Relaxed point defects in BaPb2Ti2O7 (Imm2)

Each is one defect in a periodic cell, named by the atoms that it adds and removes. Nearby atoms may have rearranged, and its site needn't be the most stable one. Unless it was free, the lattice is the bulk crystal's, which may come from another functional.

Ti in place of one O atom (Ba9O62Pb18Ti19, charge -1, atomic moments summing to 0.7 μB), loosely relaxed in r2SCAN:
108
Lattice="-11.7122 0 0 0 0 -12.4728 -5.8561 -10.4838 -6.2364" pbc="T T T"
O -13.584 -8.489 -16.864
O -5.816 -8.479 -16.848
O -9.539 -8.273 -16.786
Ba -15.573 -10.478 -16.709
Ti -7.568 -7.742 -16.636
Pb -6.323 -5.421 -15.003
O -7.786 -8.506 -14.888
O -11.682 -8.535 -14.759
O -13.644 -6.55 -14.833
O -5.871 -10.479 -14.7
O -13.645 -10.447 -14.719
O -15.602 -8.466 -14.714
Ti -5.756 -8.618 -14.486
Ti -13.601 -8.476 -14.47
Ti -9.8 -8.349 -14.423
Pb -13.57 -3.935 -14.351
O -9.893 -6.552 -14.341
Pb -9.728 -3.804 -14.051
O -13.609 -8.492 -12.663
O -5.866 -8.472 -12.689
O -11.682 -3.926 -12.682
O -9.737 -8.578 -12.61
O -5.82 -2.036 -12.589
O -1.927 -1.983 -12.633
O -9.762 -1.896 -12.617
Ba -15.588 -10.46 -12.455
Ba -7.797 -10.477 -12.47
O -3.64 -4.089 -12.53
Ti -3.913 -2.308 -12.521
O -8.064 -3.927 -12.367
Ti -7.699 -2.098 -12.405
Ti -11.708 -2.022 -12.402
Pb -11.599 -6.585 -12.163
Pb -3.94 -6.56 -12.244
Pb -7.664 -6.444 -12.226
O -5.772 -6.537 -10.695
O -3.889 -2.102 -10.654
O -13.674 -6.533 -10.597
O -9.81 -6.535 -10.59
O -11.697 -1.991 -10.567
O -7.761 -1.925 -10.563
O -5.82 -10.403 -10.491
O -15.58 -8.491 -10.528
O -11.695 -8.487 -10.536
O -7.774 -8.452 -10.514
Ba -2.012 -0.245 -10.485
Ba -5.762 -0.008 -10.455
O -9.755 -10.46 -10.415
Ti -9.696 -8.452 -10.293
Ti -5.821 -8.488 -10.292
Ti -13.621 -8.396 -10.289
Pb -13.752 -3.942 -10.202
Pb -9.653 -3.883 -10.214
Pb -5.791 -3.888 -10.089
O -3.876 -4.007 -8.647
O -7.876 -3.94 -8.583
O -13.604 -8.479 -8.459
O -11.643 -3.959 -8.54
O -1.932 -2.066 -8.507
O -9.758 -1.97 -8.519
O -5.832 -2.032 -8.523
O -9.668 -8.453 -8.437
O -5.852 -8.504 -8.431
O -3.871 -0.113 -8.434
Ti -11.72 -2.094 -8.317
Ti -7.758 -1.943 -8.333
Ti -3.89 -2.01 -8.208
Pb -11.644 -6.476 -8.082
Pb -3.777 -6.461 -8.058
Pb -7.79 -6.445 -8.072
O -9.71 -6.414 -6.678
O -5.699 -6.551 -6.613
O -13.571 -6.497 -6.475
O -11.693 -2.005 -6.457
O -7.852 -1.878 -6.537
O -13.575 -10.439 -6.367
O -5.872 -10.438 -6.364
O -15.548 -8.514 -6.414
Ti -5.718 -8.47 -6.363
Pb -9.69 -3.583 -6.385
O -3.852 -2.032 -6.403
O -9.686 -10.282 -6.315
O -11.635 -8.387 -6.344
Ti -9.736 -8.423 -6.253
Ti -13.603 -8.519 -6.237
Ba -5.812 -0.043 -6.205
O -7.717 -8.255 -6.15
Pb -13.668 -3.83 -5.992
Pb -5.751 -4.17 -5.56
O -7.848 -3.712 -4.753
O -11.975 -3.914 -4.335
O -3.594 -3.886 -4.304
O -9.787 -1.99 -4.334
O -5.794 -2.01 -4.255
O -1.925 -1.823 -4.299
O -7.778 -0.031 -4.229
Pb -12.08 -6.58 -4.113
Ti -11.703 -2.081 -4.082
Pb -9.053 -5.488 -4.015
Ti -7.774 -1.962 -4.032
Ti -3.854 -2.032 -3.988
Pb -3.88 -6.522 -3.941
O -11.698 -2.022 -2.244
O -7.861 -2.047 -2.215
O -3.797 -2.024 -2.148
Ba -9.722 -0.019 -2.135
Ba -5.796 -0.046 -2.083
Ba -1.923 -0.012 -2.102

Ti in place of one O atom (Ba9O62Pb18Ti19, charge -3, atomic moments summing to 0.9 μB), relaxed in r2SCAN:
108
Lattice="-11.7122 0 0 0 0 -12.4728 -5.8561 -10.4838 -6.2364" pbc="T T T"
O -13.615 -8.536 -16.853
O -9.837 -8.449 -16.91
O -5.935 -8.425 -16.782
Ba -11.695 -10.479 -16.72
Ba -7.884 -10.442 -16.723
O -13.605 -6.532 -14.981
O -15.614 -8.465 -14.801
O -9.829 -6.518 -14.801
O -13.698 -10.477 -14.701
O -5.859 -10.466 -14.711
O -9.773 -10.431 -14.692
Ti -5.944 -8.598 -14.746
Ti -13.623 -8.457 -14.709
O -11.722 -8.497 -14.74
O -7.862 -8.442 -14.691
Ti -9.776 -8.438 -14.462
Pb -13.689 -3.922 -14.373
Pb -5.582 -5.221 -14.304
Pb -9.789 -3.838 -14.199
Ti -15.806 -7.772 -12.962
O -13.865 -8.369 -12.789
O -5.803 -8.567 -12.666
O -11.782 -3.909 -12.708
O -3.451 -3.78 -12.677
O -9.835 -1.915 -12.681
O -1.906 -1.779 -12.65
O -9.84 -8.488 -12.639
O -5.874 -2.046 -12.569
Ba -11.777 -10.476 -12.531
Ba -7.815 -10.461 -12.519
Ti -7.773 -2.048 -12.457
Ti -3.919 -1.993 -12.498
Pb -7.657 -6.351 -12.443
O -8.204 -3.94 -12.399
Ti -11.768 -2.013 -12.413
Pb -11.74 -6.564 -12.183
Pb -3.922 -5.651 -11.427
O -15.649 -8.357 -10.846
O -11.774 -8.618 -10.637
O -7.864 -8.589 -10.56
O -6.166 -6.558 -10.553
O -11.755 -1.986 -10.567
O -3.896 -2.013 -10.616
O -7.863 -1.946 -10.6
O -13.415 -6.564 -10.538
O -10.005 -6.547 -10.542
Ba -9.763 -0.004 -10.509
Ti -13.694 -8.435 -10.383
Ti -9.785 -8.417 -10.393
Ti -5.942 -8.391 -10.401
Pb -9.616 -3.916 -10.287
Pb -13.685 -3.734 -10.093
Pb -5.855 -3.747 -10.101
O -13.774 -8.511 -8.575
O -9.815 -8.503 -8.562
O -5.814 -8.455 -8.571
O -7.855 -3.926 -8.648
O -11.779 -3.944 -8.507
O -9.79 -1.973 -8.51
O -5.882 -1.937 -8.526
O -1.971 -1.938 -8.501
Ba -15.658 -10.471 -8.354
Ba -7.815 -10.434 -8.387
O -3.956 -3.849 -8.423
Ti -11.697 -2.098 -8.294
Ti -7.837 -1.999 -8.311
Pb -11.721 -6.559 -8.187
Ti -3.922 -1.97 -8.229
Pb -7.776 -6.564 -8.081
Pb -3.919 -6.541 -7.974
O -13.649 -6.558 -6.592
O -9.836 -6.521 -6.631
O -5.878 -6.497 -6.555
O -11.748 -8.494 -6.505
O -7.828 -8.439 -6.487
O -11.737 -2.009 -6.46
O -7.805 -2.04 -6.498
O -9.794 -10.458 -6.395
O -15.632 -8.441 -6.419
O -3.953 -1.9 -6.423
O -5.851 -10.364 -6.329
Ti -9.793 -8.417 -6.252
Ti -13.66 -8.456 -6.216
Ti -5.882 -8.441 -6.167
Ba -9.758 -0.235 -6.243
Pb -9.773 -3.97 -5.962
Pb -13.623 -3.875 -6.011
Pb -5.834 -3.846 -5.956
O -3.832 -3.904 -4.595
O -11.724 -3.978 -4.483
O -7.869 -3.925 -4.514
O -1.946 -2.013 -4.374
O -9.779 -2.076 -4.326
O -5.886 -2.032 -4.334
O -11.686 -0.061 -4.281
O -7.885 -0.068 -4.285
O -3.939 -0.066 -4.284
Ti -11.733 -2.009 -4.096
Ti -3.917 -1.983 -4.087
Pb -3.836 -6.324 -3.974
Ti -7.812 -2.067 -4.018
Pb -11.616 -6.535 -3.943
Pb -7.827 -6.305 -3.813
O -11.74 -2.024 -2.273
O -3.836 -1.988 -2.271
O -7.89 -2.064 -2.205
Ba -5.881 -0.036 -2.149
O -7.825 -0.008 -0.158

Ti in place of one Ba atom (Ba8O63Pb18Ti19, charge +2), loosely relaxed in r2SCAN:
108
Lattice="-11.7122 0 0 0 0 -12.4728 -5.8561 -10.4838 -6.2364" pbc="T T T"
O -13.705 -8.386 -16.858
O -9.705 -8.414 -16.879
O -5.823 -8.409 -16.841
Ba -15.613 -10.477 -16.686
Ba -11.681 -10.468 -16.734
Ba -7.782 -10.481 -16.685
Pb -11.721 -6.597 -16.308
Pb -7.837 -6.625 -16.304
Pb -3.823 -6.628 -16.213
O -13.661 -10.46 -14.889
O -11.677 -8.487 -14.855
O -7.787 -8.456 -14.764
O -9.767 -6.555 -14.831
O -9.695 -10.479 -14.725
O -13.596 -6.614 -14.66
O -5.797 -6.546 -14.704
O -15.571 -8.479 -14.643
Ti -9.784 -8.515 -14.487
Ti -5.858 -8.475 -14.475
Ti -13.567 -8.575 -14.432
Pb -13.625 -3.898 -14.275
Pb -9.782 -3.929 -14.252
Pb -5.848 -3.904 -14.276
O -11.715 -3.969 -12.79
O -7.822 -3.973 -12.766
O -3.906 -3.97 -12.817
O -5.9 -8.5 -12.659
O -9.757 -8.446 -12.696
O -9.768 -2.027 -12.691
O -1.935 -2.044 -12.698
O -13.414 -8.861 -12.642
O -5.858 -2.039 -12.641
Ti -11.685 -2.052 -12.403
Ti -7.813 -2.068 -12.402
Ti -3.885 -2.046 -12.442
Pb -11.711 -6.585 -12.336
Pb -4.061 -6.548 -12.29
Pb -7.852 -6.589 -12.25
O -13.602 -6.559 -10.799
O -5.907 -6.582 -10.763
O -11.781 -8.717 -10.737
O -9.915 -6.608 -10.687
O -7.879 -8.561 -10.59
O -15.604 -8.501 -10.643
O -11.661 -2.067 -10.581
O -7.851 -2.076 -10.59
O -3.835 -2.068 -10.637
Ti -5.892 -8.492 -10.385
Ti -9.799 -8.442 -10.418
Ti -13.722 -8.34 -10.384
Pb -13.674 -3.858 -10.067
Pb -5.85 -3.877 -10.07
Pb -9.642 -3.825 -9.93
O -5.807 -1.967 -8.674
O -9.836 -8.549 -8.597
O -5.861 -8.458 -8.569
O -13.654 -8.421 -8.568
O -3.917 -3.93 -8.599
O -11.631 -3.93 -8.457
O -1.931 -2.028 -8.515
O -7.702 -3.819 -8.363
O -9.682 -1.989 -8.355
O -11.695 0 -8.44
Ti -3.92 -1.959 -8.262
Ti -11.702 -2.001 -8.233
Ti -7.656 -1.842 -8.21
Pb -11.709 -6.603 -8.089
Pb -7.767 -6.594 -8.051
Pb -3.913 -6.573 -8.067
O -13.684 -6.507 -6.575
O -9.766 -6.522 -6.607
O -5.857 -6.507 -6.583
O -15.627 -8.455 -6.479
O -7.798 -8.435 -6.486
O -3.933 -2.04 -6.47
O -5.86 -10.482 -6.354
O -11.714 -8.445 -6.421
O -11.758 -1.975 -6.42
O -7.344 -1.435 -6.427
Ba -9.767 0 -6.29
Ba -2.019 -0.001 -6.309
Ti -13.671 -8.41 -6.192
Ti -9.749 -8.442 -6.213
Ti -5.836 -8.438 -6.188
Pb -9.918 -3.967 -6.075
Pb -5.842 -3.946 -6.117
Pb -13.701 -3.917 -6.034
Ti -6.169 -0.085 -5.289
O -7.759 -3.926 -4.62
O -4.292 -0.036 -4.597
O -11.766 -3.91 -4.54
O -4.02 -3.909 -4.464
O -9.745 -1.99 -4.434
O -2.016 -1.929 -4.358
O -5.927 -1.834 -4.403
O -0.002 0.001 -4.294
Ti -3.917 -2.074 -4.165
Ti -11.744 -2.004 -4.157
O -7.672 -0.03 -4.222
Ti -7.887 -2.172 -4.104
O -7.835 -2.109 -2.303
O -11.698 -2.039 -2.343
O -3.948 -1.967 -2.344
Ba -9.754 -0.007 -2.12
Ba -1.945 -0.01 -2.11
Ba -5.885 -0.017 -1.992
O -7.824 -0.002 -0.106
O -3.882 -0.001 -0.115

Ti in place of one Ba atom (Ba8O63Pb18Ti19, charge +1, atomic moments summing to 0.9 μB), loosely relaxed in r2SCAN:
108
Lattice="-11.7122 0 0 0 0 -12.4728 -5.8561 -10.4838 -6.2364" pbc="T T T"
O -13.69 -8.429 -16.872
O -9.739 -8.434 -16.872
O -5.863 -8.438 -16.86
Ba -11.708 -10.47 -16.695
Pb -11.712 -6.597 -16.339
Pb -7.839 -6.619 -16.316
Pb -3.884 -6.608 -16.321
O -13.688 -10.462 -14.753
O -15.617 -8.462 -14.753
O -7.804 -8.461 -14.753
O -11.713 -8.448 -14.804
O -13.658 -6.55 -14.826
O -9.768 -6.548 -14.828
O -5.851 -6.534 -14.774
O -9.72 -10.466 -14.733
Ti -13.634 -8.496 -14.475
Ti -9.803 -8.506 -14.478
Ti -5.861 -8.461 -14.501
Pb -13.645 -3.914 -14.272
Pb -9.775 -3.915 -14.267
Pb -5.855 -3.904 -14.274
O -11.71 -3.954 -12.792
O -7.816 -3.972 -12.791
O -3.9 -3.97 -12.794
O -13.686 -8.472 -12.679
O -9.749 -8.458 -12.685
O -5.862 -8.477 -12.678
O -9.767 -2.022 -12.693
O -5.859 -2.039 -12.656
O -1.937 -2.029 -12.676
Ba -15.586 -10.472 -12.531
Ba -7.854 -10.479 -12.531
Ti -11.699 -2.056 -12.409
Ti -7.817 -2.054 -12.426
Ti -3.888 -2.05 -12.433
Pb -11.716 -6.63 -12.301
Pb -3.952 -6.597 -12.255
Pb -7.799 -6.591 -12.249
O -11.729 -8.689 -10.791
O -13.566 -6.566 -10.683
O -9.878 -6.584 -10.695
O -5.873 -6.58 -10.739
O -15.595 -8.501 -10.589
O -7.848 -8.523 -10.592
O -11.684 -2.056 -10.584
O -7.85 -2.06 -10.615
O -3.865 -2.055 -10.624
Ti -5.868 -8.482 -10.37
Ti -13.689 -8.399 -10.381
Ti -9.757 -8.419 -10.393
Ba -9.763 0 -10.442
Ba -1.942 -0.002 -10.447
Pb -5.851 -3.87 -10.07
Pb -13.685 -3.859 -10.035
Pb -9.676 -3.83 -9.985
O -13.618 -8.48 -8.563
O -9.826 -8.503 -8.575
O -5.868 -8.474 -8.556
O -5.84 -1.979 -8.641
O -11.694 -3.928 -8.491
O -7.739 -3.876 -8.456
O -3.934 -3.914 -8.55
O -1.96 -2.01 -8.475
O -9.719 -2.008 -8.411
O -11.71 0 -8.445
Ti -11.706 -1.993 -8.237
Ti -7.706 -1.898 -8.187
Ti -3.95 -1.94 -8.235
Pb -11.719 -6.603 -8.078
Pb -7.779 -6.579 -8.037
Pb -3.927 -6.577 -8.049
O -13.678 -6.512 -6.57
O -9.765 -6.517 -6.572
O -5.862 -6.537 -6.589
O -15.623 -8.464 -6.478
O -7.814 -8.458 -6.483
O -11.717 -8.456 -6.432
O -11.73 -1.974 -6.425
O -4.026 -1.955 -6.435
O -7.53 -1.787 -6.386
Ti -9.76 -8.451 -6.209
Ti -5.856 -8.462 -6.206
Ti -13.672 -8.44 -6.209
Pb -5.864 -3.858 -6.087
Pb -13.638 -3.927 -6.037
Pb -9.836 -3.949 -6.05
Ti -5.908 -0.115 -5.258
O -11.723 -3.932 -4.551
O -7.786 -3.936 -4.543
O -3.932 -3.94 -4.478
O -9.746 -1.984 -4.412
O -1.975 -1.969 -4.381
O -5.854 -1.911 -4.369
O -7.67 -0.02 -4.373
O -4.093 -0.031 -4.443
O -11.711 0 -4.302
Ti -11.72 -2.008 -4.158
Ti -7.865 -2.122 -4.14
Ti -3.866 -2.11 -4.124
O -7.827 -2.053 -2.321
O -11.704 -2.037 -2.346
O -3.891 -2.022 -2.306
Ba -9.752 -0.014 -2.133
Ba -1.957 -0.017 -2.126
Ba -5.864 -0.036 -2.038
O -7.818 -0.005 -0.12
O -3.897 -0.004 -0.121
O -0.004 -0.002 -0.132

Ti in place of one Pb atom (Ba9O63Pb17Ti19, charge +2), loosely relaxed in r2SCAN:
108
Lattice="-11.7122 0 0 0 0 -12.4728 -5.8561 -10.4838 -6.2364" pbc="T T T"
O -13.679 -8.443 -16.819
O -9.766 -8.433 -16.835
O -5.859 -8.391 -16.816
Ba -11.715 -10.458 -16.696
Ba -7.821 -10.459 -16.655
Ba -15.614 -10.471 -16.643
Pb -7.783 -6.579 -16.335
Pb -3.976 -6.584 -16.346
O -15.62 -8.461 -14.751
O -7.813 -8.451 -14.754
O -13.65 -6.534 -14.807
O -9.79 -6.536 -14.82
O -5.857 -6.524 -14.806
O -5.861 -10.478 -14.674
O -11.72 -8.49 -14.739
Ti -5.865 -8.462 -14.494
Ti -13.663 -8.393 -14.511
Ti -9.781 -8.421 -14.508
Pb -13.619 -3.884 -14.229
Pb -9.826 -3.885 -14.222
Pb -5.854 -3.932 -14.213
O -11.716 -3.947 -12.751
O -3.892 -3.937 -12.751
O -5.865 -8.482 -12.674
O -13.689 -8.439 -12.679
O -9.753 -8.436 -12.68
O -7.825 -3.932 -12.736
O -9.79 -2.018 -12.667
O -1.933 -2.023 -12.686
Ba -11.72 -10.388 -12.553
O -5.862 -1.999 -12.642
Ti -7.825 -2.022 -12.415
Ti -3.894 -2.01 -12.423
Ti -11.718 -1.996 -12.342
Pb -11.721 -6.563 -12.188
Pb -7.826 -6.608 -12.217
Pb -3.91 -6.605 -12.22
O -5.867 -6.56 -10.677
O -13.689 -6.537 -10.666
O -9.756 -6.535 -10.666
O -15.632 -8.501 -10.604
O -11.721 -8.493 -10.573
O -7.811 -8.497 -10.603
O -7.88 -2.012 -10.605
O -3.814 -2.025 -10.614
O -11.72 -2.041 -10.513
Ti -13.691 -8.402 -10.338
Ti -9.756 -8.402 -10.331
Ti -5.866 -8.424 -10.343
Pb -5.86 -3.941 -10.209
Pb -13.743 -3.87 -10.113
Pb -9.718 -3.893 -10.099
O -7.787 -3.987 -8.731
O -3.912 -3.973 -8.686
O -5.845 -2.039 -8.747
O -13.689 -8.468 -8.53
O -9.757 -8.469 -8.523
O -5.866 -8.459 -8.522
O -11.673 -3.971 -8.356
O -9.725 -2.054 -8.404
O -1.972 -2.055 -8.419
O -7.794 -0.077 -8.389
O -3.912 -0.038 -8.413
Ba -11.722 -10.455 -8.323
Ba -7.776 -10.452 -8.317
Ba -15.667 -10.449 -8.311
Ti -7.734 -2.05 -8.309
Ti -11.724 -2.023 -8.263
Ti -3.985 -2.045 -8.29
Pb -11.746 -6.614 -8.071
Pb -7.789 -6.499 -7.999
Pb -3.936 -6.506 -7.997
O -13.67 -6.513 -6.535
O -9.789 -6.514 -6.54
O -5.866 -6.492 -6.504
O -7.378 -2.227 -6.494
O -4.257 -2.136 -6.476
O -13.686 -10.455 -6.352
O -9.755 -10.474 -6.359
O -11.725 -8.451 -6.427
O -15.636 -8.447 -6.403
O -7.808 -8.45 -6.402
O -11.709 -1.976 -6.431
Ba -9.761 0 -6.314
Ba -1.971 0.001 -6.311
Ti -13.684 -8.45 -6.169
Ti -9.761 -8.429 -6.186
Ti -5.865 -8.372 -6.173
Pb -9.933 -3.931 -6.198
Pb -13.61 -3.938 -6.141
Ti -5.897 -3.316 -5.439
O -11.736 -4.003 -4.682
O -4.369 -3.9 -4.596
O -7.337 -3.907 -4.509
O -9.727 -2.139 -4.427
O -2.003 -2.131 -4.43
O -5.868 -1.84 -4.336
O -11.721 -0.097 -4.284
O -7.87 -0.059 -4.287
O -3.862 -0.046 -4.28
Ti -11.721 -2.028 -4.189
Ti -7.907 -1.925 -4.051
Ti -3.837 -1.919 -4.088
Pb -11.71 -6.567 -3.918
O -11.714 -2.115 -2.379
O -7.856 -2.01 -2.266
O -3.88 -2.028 -2.296
O -11.72 -0.033 -0.073

Pb in place of one O atom (Ba9O62Pb19Ti18, charge +2), relaxed in r2SCAN:
108
Lattice="-11.7122 0 0 0 0 -12.4728 -5.8561 -10.4838 -6.2364" pbc="T T T"
O -13.688 -8.478 -16.879
O -9.802 -8.491 -16.858
O -5.818 -8.483 -16.774
O -9.804 -6.505 -15.017
O -7.821 -8.423 -14.886
O -13.879 -6.552 -14.876
O -11.751 -8.424 -14.803
O -9.772 -10.426 -14.691
Ti -5.96 -8.746 -14.734
O -15.643 -8.6 -14.723
Ti -9.783 -8.473 -14.57
Ti -13.675 -8.467 -14.497
Pb -5.925 -3.683 -14.461
Pb -13.648 -3.854 -14.356
Pb -9.783 -3.985 -14.342
Pb -4.347 -6.479 -13.782
O -5.938 -8.343 -12.924
O -3.894 -3.919 -12.876
O -11.703 -3.956 -12.801
O -7.85 -3.949 -12.808
O -13.6 -8.449 -12.681
O -9.749 -8.404 -12.75
O -9.765 -1.99 -12.67
O -5.873 -2.031 -12.718
O -1.958 -2.025 -12.683
Ba -11.694 -10.458 -12.515
Ba -7.836 -10.463 -12.498
Ba -15.65 -10.366 -12.481
Ti -11.702 -2.078 -12.461
Ti -7.84 -2.102 -12.468
Ti -3.925 -2.091 -12.451
Pb -7.81 -6.655 -12.205
Pb -11.706 -6.616 -12.187
Pb -3.843 -5.988 -11.03
O -11.65 -8.574 -10.569
O -7.847 -8.541 -10.6
O -9.768 -6.551 -10.643
O -6.119 -6.594 -10.557
O -11.737 -2.077 -10.62
O -7.799 -2.077 -10.629
O -3.929 -2.09 -10.612
O -13.685 -10.443 -10.516
O -5.848 -10.416 -10.522
O -15.607 -8.329 -10.491
Ba -9.731 -0.056 -10.487
Ba -2.038 -0.062 -10.519
O -13.292 -6.577 -10.433
Ba -5.868 -0.026 -10.446
Ti -13.635 -8.513 -10.326
Ti -9.758 -8.412 -10.282
Ti -5.903 -8.469 -10.246
Pb -9.724 -3.919 -10.092
Pb -13.556 -3.72 -10.125
Pb -6.022 -3.789 -10.04
O -11.71 -3.963 -8.553
O -13.603 -8.498 -8.487
O -7.865 -3.907 -8.54
O -9.788 -1.98 -8.504
O -5.885 -1.991 -8.483
O -1.955 -2.006 -8.505
O -0.069 -0.066 -8.482
O -5.915 -8.492 -8.437
O -9.734 -8.411 -8.447
O -3.931 -3.907 -8.392
O -7.812 -0.008 -8.442
Pb -11.941 -6.586 -8.18
Ti -11.7 -2.097 -8.217
Ti -3.921 -2.067 -8.229
Ti -7.848 -1.956 -8.194
Pb -7.794 -6.568 -7.965
Pb -3.975 -6.541 -7.887
O -13.74 -6.52 -6.532
O -13.651 -10.473 -6.372
O -9.782 -10.478 -6.371
O -15.628 -8.494 -6.429
O -7.793 -8.516 -6.369
O -11.711 -8.413 -6.425
O -5.851 -6.551 -6.429
O -11.716 -1.984 -6.42
O -3.907 -1.955 -6.406
O -7.846 -1.947 -6.393
Ti -13.663 -8.554 -6.23
Ti -9.804 -8.48 -6.23
Ti -5.887 -8.542 -6.172
O -9.55 -6.503 -6.242
Pb -13.681 -3.865 -6
Pb -9.792 -3.939 -5.997
Pb -5.851 -3.88 -5.978
O -3.894 -3.988 -4.552
O -7.899 -3.935 -4.47
O -11.664 -3.928 -4.432
O -5.88 -2.055 -4.357
O -1.944 -2.024 -4.354
Pb -3.783 -6.551 -4.332
O -9.776 -1.944 -4.347
O -3.898 -0.05 -4.254
Pb -8.06 -6.603 -4.17
Ti -7.863 -2.036 -4.164
Ti -3.901 -1.982 -4.162
Ti -11.705 -2.044 -4.12
Pb -11.718 -6.637 -3.983
O -3.933 -2.057 -2.329
O -11.728 -2.008 -2.289
O -7.798 -2.02 -2.316
Ba -9.768 -0.015 -2.127
Ba -5.84 -0.003 -2.138
Ba -1.978 -0.025 -2.116
O -11.711 -0.002 -0.095

Pb in place of one O atom (Ba9O62Pb19Ti18, charge +4), loosely relaxed in r2SCAN:
108
Lattice="-11.7122 0 0 0 0 -12.4728 -5.8561 -10.4838 -6.2364" pbc="T T T"
O -13.66 -8.487 -16.855
O -9.769 -8.484 -16.856
Ba -11.71 -10.459 -16.669
O -5.858 -8.347 -16.72
Pb -15.22 -6.823 -16.523
Pb -8.205 -6.829 -16.521
Pb -11.713 -6.543 -16.339
O -15.656 -8.348 -14.759
O -7.77 -8.35 -14.758
O -13.565 -6.584 -14.828
O -9.859 -6.584 -14.826
O -13.759 -10.464 -14.667
O -9.667 -10.464 -14.666
O -11.712 -8.585 -14.653
Ti -5.857 -8.708 -14.579
Ti -13.633 -8.49 -14.423
Ti -9.795 -8.489 -14.42
Pb -13.77 -3.935 -14.291
Pb -9.631 -3.933 -14.305
Pb -5.841 -3.845 -13.864
O -5.858 -8.405 -12.765
O -13.691 -8.502 -12.623
O -9.737 -8.503 -12.62
O -11.731 -4.012 -12.599
O -7.816 -3.938 -12.631
O -3.886 -3.937 -12.617
O -9.774 -2.023 -12.611
O -5.854 -2.015 -12.631
O -1.938 -2.013 -12.612
Ti -11.71 -2.177 -12.401
Ti -7.864 -1.966 -12.378
Ti -3.841 -1.962 -12.375
Pb -7.801 -6.697 -12.16
Pb -3.91 -6.698 -12.157
Pb -11.716 -6.584 -12.175
O -5.858 -6.537 -10.664
O -15.611 -8.484 -10.564
O -7.818 -8.483 -10.564
O -13.644 -6.574 -10.638
O -9.785 -6.573 -10.636
O -11.713 -2.073 -10.568
O -7.826 -1.971 -10.554
O -5.859 -10.448 -10.459
O -11.714 -8.519 -10.538
O -3.882 -1.969 -10.549
Ba -9.786 -0.017 -10.478
Ba -1.925 -0.013 -10.476
Ti -13.65 -8.464 -10.3
Ti -9.78 -8.46 -10.301
Ti -5.859 -8.496 -10.291
Pb -5.855 -3.962 -10.346
Pb -13.699 -3.944 -10.198
Pb -9.715 -3.945 -10.194
O -11.709 -4.044 -8.644
O -7.587 -3.93 -8.619
O -4.126 -3.931 -8.614
O -9.774 -2.077 -8.553
O -13.686 -8.499 -8.471
O -9.745 -8.498 -8.472
O -5.859 -8.431 -8.479
O -1.935 -2.076 -8.549
O -5.857 -1.878 -8.444
O -11.712 -0.017 -8.418
Ti -11.709 -2.212 -8.291
Ti -7.882 -1.922 -8.336
Ti -3.828 -1.922 -8.337
Pb -7.786 -6.635 -8.041
Pb -3.927 -6.636 -8.039
Pb -11.716 -6.54 -8.036
Pb -5.855 -3.706 -7.031
O -13.634 -6.567 -6.473
O -9.799 -6.567 -6.481
O -5.858 -6.498 -6.543
O -11.711 -2.096 -6.477
O -7.846 -2.063 -6.501
O -3.87 -2.061 -6.502
O -11.715 -8.543 -6.443
O -15.612 -8.434 -6.374
O -7.816 -8.432 -6.375
O -5.858 -10.373 -6.281
Ti -13.632 -8.474 -6.263
Ti -9.796 -8.471 -6.265
Ba -5.857 -0.07 -6.21
Ba -9.781 -0.049 -6.199
Ba -1.933 -0.048 -6.2
Ti -5.858 -8.454 -6.117
Pb -13.665 -3.882 -5.932
Pb -9.766 -3.88 -5.928
O -11.712 -3.968 -4.366
Pb -5.861 -4.763 -4.346
O -8.082 -3.955 -4.276
O -3.644 -3.956 -4.298
O -5.86 -2.278 -4.264
O -9.796 -1.978 -4.302
O -1.92 -1.982 -4.304
O -7.775 -0.078 -4.236
O -3.94 -0.083 -4.236
Ti -11.714 -2.093 -4.009
Ti -7.829 -2.038 -4.039
Ti -3.884 -2.041 -4.04
O -11.716 -2.073 -2.188
O -7.833 -2.067 -2.208
O -3.885 -2.077 -2.209
Ba -9.794 -0.013 -2.081
Ba -5.855 -0.045 -2.117
Ba -1.924 -0.012 -2.084
O -7.824 -0.028 -0.112
O -3.891 -0.025 -0.112
